Relaxed structures: TiAl(101) on SrF2(111) (fluorite structure)

The metal film is strained to fit the substrate, and the learned potential PET-MAD placed it. DFT then relaxed the substrate's upper half and the film's two nearest planes, with the rest of the film rigid.

The substrate's slab alone (42 F and 21 Sr atoms), relaxed in r2SCAN+rVV10:
63
Lattice="-10.1882 3.5293 0 -8.1506 -7.0586 0 0 0 29.034" pbc="T T F"
F -12.219 -4.706 5.5
F -8.144 -4.706 5.5
F -14.257 -1.177 5.5
F -10.181 -1.177 5.5
F -6.106 -1.177 5.5
F -2.031 -1.177 5.5
F -8.144 2.352 5.5
Sr -10.184 -5.882 6.324
Sr -16.297 -2.353 6.324
Sr -12.222 -2.353 6.324
Sr -8.146 -2.353 6.324
Sr -4.071 -2.353 6.324
Sr -10.184 1.176 6.324
Sr -6.109 1.176 6.324
F -18.333 -3.529 7.172
F -14.258 -3.529 7.172
F -10.183 -3.529 7.172
F -6.107 -3.529 7.172
F -12.22 0.001 7.172
F -8.145 0.001 7.172
F -4.07 0.001 7.172
F -10.187 -5.883 8.812
F -16.3 -2.354 8.812
F -12.224 -2.354 8.812
F -8.149 -2.354 8.812
F -4.074 -2.354 8.812
F -10.187 1.176 8.812
F -6.111 1.176 8.812
Sr -14.263 -3.529 9.663
Sr -10.188 -3.529 9.663
Sr -6.113 -3.529 9.663
Sr -12.226 0 9.663
Sr -8.151 0 9.663
Sr -4.075 0 9.663
Sr 0 0 9.663
F -12.225 -4.706 10.514
F -8.149 -4.706 10.514
F -14.262 -1.176 10.514
F -10.187 -1.176 10.514
F -6.112 -1.176 10.514
F -2.036 -1.176 10.514
F -8.149 2.353 10.514
F -14.262 -3.533 12.153
F -10.187 -3.533 12.153
F -6.111 -3.533 12.153
F -12.224 -0.004 12.153
F -8.149 -0.004 12.153
F -4.074 -0.004 12.153
F -10.187 3.525 12.153
Sr -12.226 -4.708 13.002
Sr -8.151 -4.708 13.002
Sr -14.264 -1.179 13.002
Sr -10.189 -1.179 13.002
Sr -6.114 -1.179 13.002
Sr -2.038 -1.179 13.002
Sr -8.151 2.35 13.002
F -10.188 -5.885 13.824
F -16.301 -2.355 13.824
F -12.226 -2.355 13.824
F -8.15 -2.355 13.824
F -4.075 -2.355 13.824
F -10.188 1.174 13.824
F -6.113 1.174 13.824

The strained film alone (32 Al and 32 Ti atoms), relaxed in r2SCAN+rVV10:
64
Lattice="-10.1882 3.5293 0 -8.1506 -7.0586 0 0 0 29.034" pbc="T T F"
Al -8.398 -5.556 15.848
Al -10.945 -4.674 15.848
Al -13.492 -3.791 15.848
Al -16.039 -2.909 15.848
Al -4.323 -2.027 15.848
Al -6.87 -1.144 15.848
Al -9.417 -0.262 15.848
Al -11.964 0.62 15.848
Ti -6.364 -3.801 16.066
Ti -8.911 -2.919 16.066
Ti -11.458 -2.037 16.066
Ti -14.005 -1.154 16.066
Ti -2.289 -0.272 16.066
Ti -4.836 0.611 16.066
Ti -7.383 1.493 16.066
Ti -9.93 2.375 16.066
Ti -9.913 -5.814 18.332
Ti -12.46 -4.932 18.332
Al -7.878 -4.057 18.344
Ti -15.007 -4.049 18.332
Ti -17.555 -3.167 18.332
Al -10.425 -3.175 18.344
Al -12.972 -2.293 18.344
Ti -5.838 -2.285 18.332
Al -15.52 -1.41 18.344
Ti -8.385 -1.403 18.332
Ti -10.932 -0.52 18.332
Al -3.803 -0.528 18.344
Ti -13.479 0.362 18.332
Al -6.35 0.354 18.344
Al -8.897 1.237 18.344
Al -11.444 2.119 18.344
Ti -6.851 -5.209 20.683
Ti -9.398 -4.327 20.683
Ti -11.945 -3.445 20.683
Al -4.813 -3.445 20.683
Ti -14.492 -2.562 20.683
Al -7.36 -2.563 20.683
Al -9.907 -1.68 20.683
Ti -2.775 -1.68 20.683
Al -12.454 -0.798 20.683
Ti -5.322 -0.798 20.683
Ti -7.87 0.085 20.683
Al -0.738 0.084 20.683
Ti -10.417 0.967 20.683
Al -3.285 0.967 20.683
Al -5.832 1.849 20.683
Al -8.379 2.731 20.683
Al -8.394 -5.546 22.991
Al -10.941 -4.664 22.991
Al -13.488 -3.782 22.991
Ti -6.356 -3.782 22.991
Al -16.035 -2.899 22.991
Ti -8.903 -2.899 22.991
Ti -11.45 -2.017 22.991
Al -4.318 -2.017 22.991
Ti -13.997 -1.135 22.991
Al -6.866 -1.135 22.991
Al -9.413 -0.252 22.991
Ti -2.281 -0.252 22.991
Al -11.96 0.63 22.991
Ti -4.828 0.63 22.991
Ti -7.375 1.512 22.991
Ti -9.922 2.394 22.991
